Relaxed point defects in BeSiO3 (Ibam)

Each is one defect in a periodic cell, named by the atoms that it adds and removes. Nearby atoms may have rearranged, and its site needn't be the most stable one. Unless it was free, the lattice is the bulk crystal's, which may come from another functional.

F in place of one O atom (Be16FO47Si16, charge -1), loosely relaxed in r2SCAN:
80
Lattice="-6.9398 5.2434 -4.3381 -6.9398 -5.2434 -4.3381 -4.6265 0 8.6761" pbc="T T T"
O -12.698 0.987 -7.272
Be -13.844 -0.002 -6.558
Be -11.557 0.083 -6.506
O -12.683 -0.796 -5.682
O -10.387 0.846 -5.663
O -7.618 -3.133 -4.354
O -9.934 -2.15 -4.353
Si -12.969 -1.701 -4.372
Si -8.377 -1.707 -4.36
Si -10.101 1.73 -4.331
O -8.571 2.139 -4.312
Si -7.454 3.408 -4.337
O -12.724 -0.833 -3.023
O -8.119 -0.834 -3.022
O -5.805 0.736 -3.007
O -15.027 0.804 -3.049
O -10.417 0.82 -3.014
O -7.972 4.326 -3.012
Be -13.885 -0.011 -2.188
Be -11.571 0.002 -2.202
Be -9.267 -0.004 -2.19
Be -6.945 -0.04 -2.173
Be -4.623 -0.026 -2.191
Be -16.193 0.058 -2.183
O -8.096 -4.47 -1.376
O -10.432 -0.83 -1.363
O -12.724 0.816 -1.362
O -15.05 -0.769 -1.343
O -5.794 -0.842 -1.328
O -8.109 0.773 -1.321
O -3.447 0.754 -1.327
Si -7.835 -3.582 -0.055
O -8.615 -2.165 -0.063
O -10.981 -3.096 0.002
O -6.281 -3.141 -0.014
O -13.381 -2.223 0.009
O -3.967 -2.113 0.018
Si -14.915 -1.674 -0.002
Si -10.166 -1.707 -0.03
Si -5.524 -1.712 0.001
Si -3.726 1.647 -0.011
Si -12.995 1.685 -0.022
Si -8.353 1.677 -0.003
O -14.558 2.114 -0.038
O -9.913 2.11 0.024
O -5.287 2.098 -0.015
O -12.228 3.113 -0.008
O -7.591 3.105 -0.04
Si -10.665 3.544 0.006
O -15.058 -0.753 1.324
O -10.396 -0.82 1.297
O -5.793 -0.834 1.335
O -12.725 0.796 1.3
O -8.082 0.821 1.343
O -3.447 0.763 1.317
O -10.386 4.45 1.316
Be -2.251 -0.123 2.097
Be -11.572 -0.029 2.143
Be -13.889 0.011 2.159
Be -9.263 0.007 2.185
Be -6.933 -0.011 2.171
Be -4.605 -0.034 2.171
O -10.387 -4.267 2.914
O -3.445 -0.869 2.983
O -12.742 -0.842 2.975
O -8.087 -0.807 3.009
O -10.45 0.746 2.993
O -5.774 0.772 3.018
Si -10.665 -3.508 4.326
O -9.936 -2.058 4.32
Si -8.365 -1.69 4.335
Si -10.434 1.705 4.335
O -8.873 2.244 4.328
F -10.554 4.284 4.335
Si -5.585 1.657 4.364
O -8.071 -0.874 5.695
O -5.8 0.761 5.692
Be -4.605 -0.004 6.534
Be -6.886 -0.132 6.573
O -5.66 -0.931 7.34

F in place of one O atom (Be16FO47Si16, atomic moments summing to 0.5 μB), loosely relaxed in r2SCAN:
80
Lattice="-6.9398 5.2434 -4.3381 -6.9398 -5.2434 -4.3381 -4.6265 0 8.6761" pbc="T T T"
O -12.728 0.832 -7.363
Be -13.881 0.018 -6.521
Be -11.57 0.036 -6.517
O -12.72 -0.787 -5.68
O -10.396 0.849 -5.696
O -7.619 -3.142 -4.394
O -9.93 -2.118 -4.403
Si -12.993 -1.697 -4.371
Si -8.364 -1.707 -4.375
Si -10.083 1.649 -4.332
O -8.524 2.088 -4.335
Si -7.814 3.548 -4.335
O -10.867 3.063 -4.181
O -12.721 -0.858 -3.013
O -8.079 -0.861 -3.023
O -10.374 0.71 -3.04
O -15.034 0.776 -3.016
O -5.782 0.831 -3.027
O -8.107 4.435 -3.013
Be -11.551 -0.072 -2.169
Be -9.237 -0.072 -2.168
Be -16.193 -0.028 -2.182
Be -13.88 -0.045 -2.177
Be -6.946 0.009 -2.233
Be -4.624 -0.014 -2.198
F -5.797 -0.806 -1.467
O -8.098 -4.41 -1.35
O -10.398 -0.871 -1.328
O -15.039 -0.847 -1.342
O -12.714 0.736 -1.31
O -8.087 0.778 -1.348
O -3.48 0.774 -1.338
O -14.554 2.115 -0.067
O -9.932 2.126 -0.086
O -5.306 2.111 -0.053
O -7.619 3.13 -0.058
Si -7.827 -3.563 0
O -6.262 -3.172 0.008
O -8.576 -2.133 0.048
Si -14.766 -1.685 0.012
Si -10.133 -1.708 0.032
Si -12.992 1.681 -0.022
Si -8.368 1.695 -0.042
Si -3.744 1.691 -0.033
O -12.248 3.121 -0.025
Si -10.687 3.558 -0.032
O -10.891 -3.136 0.059
O -13.196 -2.083 0.063
Si -5.363 -2.199 0.953
O -15.049 -0.789 1.325
O -10.412 -0.79 1.333
O -5.789 -0.681 1.309
O -12.727 0.841 1.333
O -8.12 0.866 1.324
O -3.457 0.882 1.337
O -10.412 4.397 1.323
Be -13.88 0.015 2.153
Be -11.569 0.027 2.164
Be -9.258 0.033 2.159
Be -2.319 0.028 2.155
Be -6.954 0.079 2.168
Be -4.635 0.128 2.174
O -10.406 -4.453 2.989
O -12.719 -0.796 2.994
O -8.092 -0.775 2.998
O -3.5 -0.758 2.999
O -10.413 0.856 2.989
O -5.804 0.909 3.007
Si -10.68 -3.554 4.306
O -9.931 -2.117 4.286
Si -8.367 -1.693 4.304
Si -10.129 1.717 4.327
O -8.56 2.115 4.35
O -10.866 3.159 4.348
Si -5.522 1.719 4.376
O -8.103 -0.846 5.658
O -5.798 0.792 5.67
Be -6.946 -0.033 6.502
Be -4.629 -0.024 6.498
O -5.788 -0.844 7.335

F in place of one O atom (Be32FO95Si32, charge +1), loosely relaxed in r2SCAN:
160
Lattice="9.2531 0 -8.6761 -9.2531 0 -8.6761 0 10.4867 -8.6761" pbc="T T T"
O 1.156 9.673 -23.02
Si -1.436 6.938 -21.698
O 1.628 7.358 -21.687
O -0.684 8.374 -21.682
Si 0.881 8.794 -21.691
O -1.171 6.051 -20.367
O -3.472 9.678 -20.364
O 1.153 9.668 -20.35
Be -0.033 5.209 -19.563
O -1.164 4.423 -18.688
O -3.482 6.049 -18.691
O 1.126 6.077 -18.709
O -5.778 9.666 -18.684
O -1.166 9.659 -18.701
O 3.471 9.699 -18.69
Si 0.883 1.692 -17.352
O -0.681 2.115 -17.352
O 1.626 3.134 -17.352
Si -1.436 3.546 -17.353
Si 1.462 6.818 -17.353
Si -3.231 6.906 -17.353
Si 6.063 6.932 -17.353
O -1.641 7.333 -17.353
O -6.247 7.351 -17.353
O 2.908 7.459 -17.354
F 0.589 8.327 -17.353
O -3.926 8.372 -17.353
O 5.288 8.355 -17.353
Si -5.505 8.79 -17.353
Si -1.087 8.828 -17.353
Si 3.756 8.847 -17.354
O 1.158 0.817 -16.02
O -1.163 4.424 -16.018
O 3.451 4.443 -16.025
O -3.482 6.05 -16.013
O 1.127 6.078 -15.995
O 5.777 6.061 -16.021
O -5.779 9.666 -16.022
O -1.166 9.658 -16.004
O 3.471 9.696 -16.016
O 8.097 9.672 -16.02
Be -0.001 0.001 -15.185
Be -4.639 5.229 -15.172
Be -2.327 5.231 -15.174
Be 4.623 5.247 -15.183
Be -6.94 10.485 -15.187
Be -0.034 5.209 -15.141
Be 2.31 5.229 -15.148
O -1.159 0.821 -14.351
O 3.467 0.821 -14.357
O 5.776 4.428 -14.353
O 8.093 6.063 -14.353
O 1.153 9.665 -14.355
O -3.48 4.42 -14.342
O 1.144 4.424 -14.339
O -5.787 6.058 -14.345
O -1.172 6.051 -14.337
O 3.461 6.061 -14.345
O -3.472 9.677 -14.342
O 5.781 9.678 -14.349
Si -5.512 1.701 -13.002
Si -0.887 1.7 -13.023
Si 3.741 1.702 -13.029
O -3.945 2.11 -13.002
O 0.68 2.11 -13.009
O 5.308 2.111 -13.029
O -6.26 3.138 -13.004
O -1.634 3.135 -13.015
O 2.993 3.139 -13.026
Si -3.202 3.548 -13.006
Si 1.425 3.546 -13.003
Si 6.052 3.549 -13.023
Si -6.059 6.942 -13.018
Si -1.437 6.938 -13.006
Si 3.194 6.941 -13.01
O -3 7.36 -13.009
O 1.628 7.357 -13.017
O 6.253 7.361 -13.019
O -5.313 8.378 -13.013
O -0.685 8.373 -13.022
O 3.941 8.378 -13.015
Si -3.748 8.797 -13.009
Si 0.881 8.792 -13.013
Si 5.506 8.797 -13.02
O -5.786 0.822 -11.672
O -1.156 0.82 -11.686
O 3.466 0.83 -11.693
O -8.109 4.424 -11.69
O -3.478 4.427 -11.676
O 1.152 4.427 -11.677
O 5.773 4.42 -11.687
O -5.792 6.061 -11.683
O -1.161 6.062 -11.676
O 3.467 6.058 -11.683
O -3.471 9.68 -11.682
O 1.157 9.674 -11.686
Be -2.33 0.028 -10.88
Be 0.012 0.03 -10.873
Be 2.318 0.021 -10.862
Be 4.632 0.026 -10.859
Be -6.943 5.228 -10.881
Be 4.614 5.228 -10.856
Be 6.926 5.23 -10.855
Be -6.94 -0.001 -10.842
Be -4.631 0.002 -10.845
Be 6.941 0.004 -10.841
Be -4.631 5.247 -10.846
Be -2.317 5.241 -10.842
Be -0.002 5.247 -10.839
Be 2.308 5.246 -10.843
O -8.095 0.817 -10.009
O -3.468 0.817 -10.007
O 1.15 0.81 -10.005
O 5.784 0.826 -10.01
O -5.803 4.442 -10.004
O -1.158 4.425 -10.01
O 3.463 4.422 -10.012
O -3.476 6.059 -10.007
O 1.156 6.064 -10.008
O -1.156 9.672 -10.01
Si -3.742 1.7 -8.676
Si 0.878 1.698 -8.676
Si 5.509 1.7 -8.676
O -5.309 2.118 -8.676
O -0.689 2.107 -8.675
O 3.942 2.113 -8.676
O -2.993 3.134 -8.675
O 1.629 3.129 -8.675
O 6.25 3.139 -8.676
Si -6.061 3.549 -8.676
Si 3.194 3.549 -8.676
Si -1.428 3.551 -8.676
Si 1.435 6.939 -8.677
O -1.632 7.364 -8.677
O 0.688 8.376 -8.677
Si -0.878 8.797 -8.677
O -3.468 0.816 -7.346
O 1.15 0.807 -7.349
O 5.783 0.824 -7.343
O -1.158 4.427 -7.344
O 3.464 4.424 -7.341
O 1.157 6.065 -7.344
Be -4.631 0.001 -6.508
Be -2.33 0.027 -6.472
Be 0.011 0.026 -6.48
Be 2.316 0.017 -6.493
Be 4.631 0.024 -6.495
Be 6.94 0.003 -6.513
Be -2.316 5.242 -6.51
Be -0.002 5.248 -6.513
Be 2.309 5.246 -6.51
O -1.156 0.819 -5.667
O 3.464 0.827 -5.661
O 1.152 4.427 -5.677
Si 1.426 3.546 -4.351
Si -0.887 1.7 -4.33
O 0.68 2.11 -4.345
O -1.634 3.135 -4.338
O -1.158 0.822 -3.001
Be 0 0.002 -2.168

F in place of one O atom (Be16FO47Si16, charge +1), loosely relaxed in HSE06:
80
Lattice="-6.9398 5.2434 -4.3381 -6.9398 -5.2434 -4.3381 -4.6265 0 8.6761" pbc="T T T"
O -12.723 0.797 -7.354
Be -13.866 0.019 -6.488
Be -11.565 0.002 -6.507
O -12.72 -0.822 -5.685
O -10.416 0.809 -5.669
O -7.598 -3.123 -4.346
O -9.911 -2.124 -4.334
Si -12.98 -1.694 -4.341
Si -8.355 -1.696 -4.34
Si -10.169 1.664 -4.331
O -8.588 2.105 -4.34
Si -8.018 3.593 -4.337
O -12.72 -0.803 -3.018
O -8.088 -0.816 -3.008
O -15.031 0.824 -3.012
O -10.41 0.803 -2.998
O -5.802 0.827 -2.984
O -8.098 4.42 -2.992
Be -16.181 0.017 -2.182
Be -13.869 0.018 -2.186
Be -11.569 -0.011 -2.165
Be -9.255 -0.015 -2.165
Be -6.959 -0.033 -2.135
Be -4.617 -0.011 -2.136
O -8.085 -4.425 -1.334
O -15.027 -0.79 -1.341
O -10.413 -0.823 -1.338
O -5.771 -0.814 -1.327
O -12.717 0.812 -1.335
O -8.099 0.796 -1.328
O -3.461 0.808 -1.325
Si -7.821 -3.541 -0.001
O -10.9 -3.126 -0.001
O -6.257 -3.123 -0.01
O -13.234 -2.144 0
O -8.583 -2.118 -0.005
O -3.938 -2.121 0.005
Si -10.144 -1.7 -0.011
Si -5.508 -1.693 0.008
Si -14.761 -1.649 -0.009
Si -12.976 1.692 -0.005
Si -8.353 1.689 -0.003
Si -3.726 1.694 0.009
O -14.532 2.134 0.001
O -9.908 2.125 -0.001
O -5.282 2.123 -0.004
O -12.222 3.12 0.011
O -7.596 3.114 -0.01
Si -10.665 3.551 0.006
O -15.034 -0.797 1.329
O -10.41 -0.819 1.323
O -5.774 -0.818 1.336
O -12.726 0.803 1.326
O -8.093 0.807 1.329
O -3.462 0.805 1.335
O -10.403 4.426 1.344
Be -11.587 -0.033 2.132
Be -9.243 -0.022 2.128
Be -13.879 0.003 2.171
Be -6.935 -0.001 2.164
Be -4.626 -0.004 2.174
Be -2.325 0.032 2.212
O -10.406 -4.438 3.009
O -12.723 -0.811 3.005
O -8.105 -0.8 3.004
O -3.464 -0.798 3.022
O -10.433 0.819 2.985
O -5.784 0.807 3.005
Si -10.667 -3.55 4.337
O -9.913 -2.122 4.345
Si -8.356 -1.691 4.331
Si -10.105 1.571 4.336
Si -5.515 1.686 4.33
O -8.666 2.211 4.328
F -10.981 3.067 4.338
O -8.103 -0.783 5.652
O -5.776 0.811 5.669
Be -6.949 0.029 6.472
Be -4.607 0.022 6.487
O -5.785 -0.824 7.33

F in place of one O atom (Be16FO47Si16, atomic moments summing to 0.6 μB), loosely relaxed in HSE06:
80
Lattice="-6.9398 5.2434 -4.3381 -6.9398 -5.2434 -4.3381 -4.6265 0 8.6761" pbc="T T T"
O -12.714 0.876 -7.299
Be -13.883 0.04 -6.487
Be -11.557 0.038 -6.487
O -12.725 -0.787 -5.664
O -10.352 0.831 -5.664
O -7.6 -3.129 -4.332
O -9.916 -2.149 -4.345
Si -12.984 -1.688 -4.345
Si -8.362 -1.71 -4.346
Si -10.069 1.717 -4.339
O -8.512 2.217 -4.328
Si -7.827 3.683 -4.324
O -12.718 -0.809 -3.012
O -8.094 -0.827 -3.018
O -5.765 0.688 -2.985
O -15.037 0.816 -2.987
O -10.361 0.831 -3.018
O -8.14 4.473 -2.963
Be -4.614 -0.069 -2.153
Be -16.196 0.02 -2.158
Be -13.877 -0.006 -2.157
Be -11.551 0.012 -2.2
Be -9.234 -0.005 -2.183
Be -6.929 -0.065 -2.148
O -10.403 -0.818 -1.379
O -8.103 -4.425 -1.305
O -5.778 -0.878 -1.313
O -15.054 -0.792 -1.324
O -12.703 0.81 -1.346
O -8.081 0.786 -1.332
O -3.477 0.777 -1.322
O -10.951 -3.114 -0.077
Si -10.151 -1.717 -0.063
Si -7.822 -3.555 0.023
O -6.26 -3.149 0.042
O -13.326 -2.185 -0.007
O -8.594 -2.142 -0.027
O -3.931 -2.129 0.013
Si -14.867 -1.694 0.006
Si -5.496 -1.729 0.024
Si -12.971 1.663 0.002
Si -8.347 1.67 -0.002
Si -3.741 1.673 -0.001
O -14.528 2.102 0.011
O -9.898 2.131 0.004
O -5.29 2.127 -0.021
O -12.222 3.094 0.027
O -7.595 3.101 0.002
Si -10.671 3.551 0.022
O -10.414 -0.871 1.278
O -15.062 -0.797 1.341
O -5.767 -0.839 1.341
O -12.701 0.763 1.316
O -8.094 0.768 1.316
O -3.489 0.816 1.348
O -10.412 4.44 1.349
Be -11.555 -0.083 2.134
Be -9.235 -0.094 2.125
Be -13.87 -0.021 2.155
Be -6.938 -0.035 2.152
Be -4.637 -0.01 2.18
Be -2.338 0.028 2.212
O -10.408 -4.384 2.991
O -12.728 -0.851 2.986
O -8.068 -0.874 2.973
O -3.483 -0.801 3.033
O -10.379 0.644 2.982
O -5.815 0.788 2.994
Si -10.665 -3.54 4.349
O -9.903 -2.12 4.34
Si -8.342 -1.712 4.327
Si -10.3 1.549 4.322
Si -5.562 1.682 4.312
O -8.805 2.202 4.331
F -10.836 3.861 4.387
O -8.072 -0.822 5.65
O -5.789 0.82 5.658
Be -6.947 0.011 6.481
Be -4.627 0.038 6.499
O -5.804 -0.781 7.318

F in place of one O atom (Be16FO47Si16, charge -1), loosely relaxed in HSE06:
80
Lattice="-6.9398 5.2434 -4.3381 -6.9398 -5.2434 -4.3381 -4.6265 0 8.6761" pbc="T T T"
O -12.697 0.979 -7.272
Be -13.845 -0.007 -6.561
Be -11.557 0.082 -6.506
O -12.683 -0.792 -5.683
O -10.387 0.838 -5.662
O -7.593 -3.119 -4.358
Si -12.956 -1.695 -4.372
Si -8.363 -1.704 -4.357
O -9.911 -2.167 -4.345
Si -10.11 1.725 -4.33
O -8.588 2.155 -4.319
Si -7.471 3.416 -4.341
O -12.717 -0.825 -3.025
O -8.113 -0.824 -3.023
O -5.806 0.74 -3.007
O -15.025 0.796 -3.049
O -10.41 0.814 -3.013
O -7.979 4.327 -3.012
Be -13.881 -0.011 -2.189
Be -11.566 0.004 -2.201
Be -9.262 -0.004 -2.187
Be -6.941 -0.035 -2.172
Be -4.622 -0.021 -2.193
Be -16.19 0.054 -2.184
O -8.096 -4.479 -1.377
O -10.429 -0.821 -1.36
O -12.719 0.809 -1.359
O -15.045 -0.767 -1.345
O -5.791 -0.832 -1.328
O -8.105 0.77 -1.319
O -3.444 0.75 -1.327
Si -7.845 -3.588 -0.056
O -8.639 -2.184 -0.057
O -11.007 -3.076 -0.001
O -6.302 -3.123 -0.021
O -13.41 -2.247 0.009
O -3.988 -2.129 0.022
Si -14.93 -1.672 -0.003
Si -10.178 -1.7 -0.027
Si -5.534 -1.706 -0.001
Si -3.715 1.641 -0.009
Si -12.984 1.679 -0.021
Si -8.342 1.675 -0.001
O -14.537 2.131 -0.04
O -9.892 2.125 0.022
O -5.264 2.114 -0.02
O -12.208 3.096 0.001
O -7.567 3.091 -0.037
Si -10.655 3.548 0.006
O -15.059 -0.751 1.323
O -10.4 -0.811 1.298
O -5.796 -0.827 1.333
O -12.726 0.788 1.301
O -8.085 0.815 1.344
O -3.448 0.753 1.317
O -10.383 4.454 1.314
Be -2.253 -0.125 2.098
Be -11.573 -0.026 2.148
Be -13.891 0.009 2.159
Be -9.268 0.01 2.189
Be -6.937 -0.012 2.17
Be -4.609 -0.035 2.171
O -10.382 -4.274 2.908
O -3.448 -0.862 2.984
O -12.743 -0.835 2.978
O -8.09 -0.799 3.009
O -10.455 0.746 3
O -5.778 0.765 3.019
Si -10.652 -3.523 4.323
O -9.917 -2.08 4.323
Si -8.357 -1.685 4.333
Si -10.448 1.713 4.337
O -8.897 2.258 4.33
F -10.577 4.267 4.331
Si -5.596 1.651 4.363
O -8.071 -0.861 5.689
O -5.796 0.754 5.692
Be -4.604 -0.008 6.534
Be -6.886 -0.13 6.569
O -5.667 -0.928 7.335
